Relaxed structures: P63/mmc GaSe(0001) on P63/mmc InGaO3(0001)

3 cells of GaSe(0001) on 4 of InGaO3(0001), with [01-10] along [11-20]; the film is strained by +2.1% and +2.1% in the plane and −1.0% along its normal. The learned potential PET-MAD placed the film on the substrate, for up to three pairs of terminations. DFT then relaxed up to 6 Å on each side of the interface, with the rest of the substrate held and the rest of the film rigid, and the same atoms of each slab alone.

The interface (30 Ga, 12 In, 36 O and 18 Se atoms), relaxed in r2SCAN+rVV10:
96
Lattice="-6.643 0 0 3.3215 -5.753 0 0 0 56" pbc="T T F"
O -2.057 -3.109 6.838
O -3.718 -0.233 6.838
Ga -1.288 -4.582 7.538
Ga -2.949 -1.706 7.538
O -1.617 -4.769 9.32
O -3.278 -1.892 9.32
O 1.619 -4.818 9.402
O -0.042 -1.941 9.402
In 1.618 -2.9 10.358
In -0.043 -0.024 10.358
In 0.03 -5.734 10.514
In -1.631 -2.858 10.514
O -3.312 -3.828 11.445
O -4.972 -0.952 11.445
O -0.011 -3.84 11.521
O -1.672 -0.963 11.521
Ga -3.322 -3.835 13.439
Ga 0 -3.835 13.439
O -1.661 -2.877 13.439
O 1.661 -2.877 13.439
Ga -4.982 -0.959 13.439
Ga -1.661 -0.959 13.439
O -3.322 0 13.439
O 0 0 13.439
O -3.322 -3.835 15.394
O 0 -3.835 15.394
O -4.982 -0.959 15.394
O -1.661 -0.959 15.394
In -1.661 -2.877 16.445
In 1.661 -2.877 16.445
In -3.322 0 16.445
In 0 0 16.445
O -1.661 -4.794 17.497
O 1.661 -4.794 17.497
O -3.322 -1.918 17.497
O 0 -1.918 17.497
Ga -1.661 -4.794 19.452
Ga 1.661 -4.794 19.452
O -1.661 -2.877 19.452
O 1.661 -2.877 19.452
Ga -3.322 -1.918 19.452
Ga 0 -1.918 19.452
O -3.322 0 19.452
O 0 0 19.452
O 1.662 -4.792 21.369
O -3.325 -1.917 21.45
O 0.002 -1.915 21.367
O -1.664 -4.795 21.45
In 1.634 -2.891 22.358
In -0.028 -0.014 22.358
In -1.622 -2.853 22.549
In 0.039 -5.729 22.557
O 0.053 -3.8 23.505
O -1.605 -0.928 23.505
O -3.376 -3.864 23.575
O -5.042 -0.991 23.569
Ga -3.863 -4.144 25.309
Ga -5.568 -1.293 25.288
O -3.137 -5.647 25.991
O -4.797 -2.761 25.993
Se 0.075 -5.712 28.524
Se -3.235 -3.784 28.588
Se 0.065 -1.879 28.568
Ga -2.132 -5.713 29.667
Ga 1.172 -3.794 29.665
Ga -2.143 -1.854 29.685
Ga -2.135 -5.713 32.105
Ga 1.182 -3.797 32.105
Ga -2.14 -1.87 32.116
Se 0.076 -5.71 33.231
Se -3.245 -3.793 33.231
Se 0.076 -1.875 33.231
Se -2.136 -5.706 36.475
Se 1.185 -3.789 36.475
Se -2.136 -1.871 36.475
Ga 0.079 -5.706 37.601
Ga -3.243 -3.789 37.601
Ga 0.079 -1.871 37.601
Ga 0.078 -5.709 40.039
Ga -3.244 -3.791 40.039
Ga 0.078 -1.873 40.039
Se -2.137 -5.708 41.166
Se 1.185 -3.791 41.166
Se -2.137 -1.873 41.166
Se 0.078 -5.708 44.411
Se -3.244 -3.79 44.411
Se 0.078 -1.872 44.411
Ga -2.136 -5.709 45.538
Ga 1.185 -3.791 45.538
Ga -2.136 -1.873 45.538
Ga -2.142 -5.708 47.981
Ga 1.179 -3.791 47.981
Ga -2.142 -1.873 47.981
Se 0.073 -5.707 49.109
Se -3.248 -3.79 49.109
Se 0.073 -1.872 49.109

The strained slab of P63/mmc GaSe(0001) alone (18 Ga and 18 Se atoms), relaxed in r2SCAN+rVV10:
36
Lattice="-6.643 0 0 3.3215 -5.753 0 0 0 33.6" pbc="T T F"
Se 0.074 -5.711 6.511
Se -3.248 -3.793 6.511
Se 0.074 -1.875 6.511
Ga -2.142 -5.711 7.64
Ga 1.179 -3.794 7.64
Ga -2.142 -1.876 7.64
Ga -2.137 -5.712 10.082
Ga 1.185 -3.794 10.082
Ga -2.137 -1.877 10.082
Se 0.078 -5.71 11.21
Se -3.244 -3.793 11.21
Se 0.078 -1.875 11.21
Se -2.134 -5.706 14.454
Se 1.187 -3.789 14.454
Se -2.134 -1.871 14.454
Ga 0.081 -5.706 15.581
Ga -3.241 -3.789 15.581
Ga 0.081 -1.871 15.581
Ga 0.079 -5.709 18.018
Ga -3.242 -3.791 18.018
Ga 0.079 -1.873 18.018
Se -2.135 -5.708 19.146
Se 1.187 -3.791 19.146
Se -2.135 -1.873 19.146
Se 0.08 -5.708 22.39
Se -3.242 -3.79 22.39
Se 0.08 -1.872 22.39
Ga -2.135 -5.709 23.517
Ga 1.187 -3.791 23.517
Ga -2.135 -1.873 23.517
Ga -2.141 -5.708 25.96
Ga 1.181 -3.791 25.96
Ga -2.141 -1.873 25.96
Se 0.075 -5.707 27.089
Se -3.247 -3.79 27.089
Se 0.075 -1.872 27.089
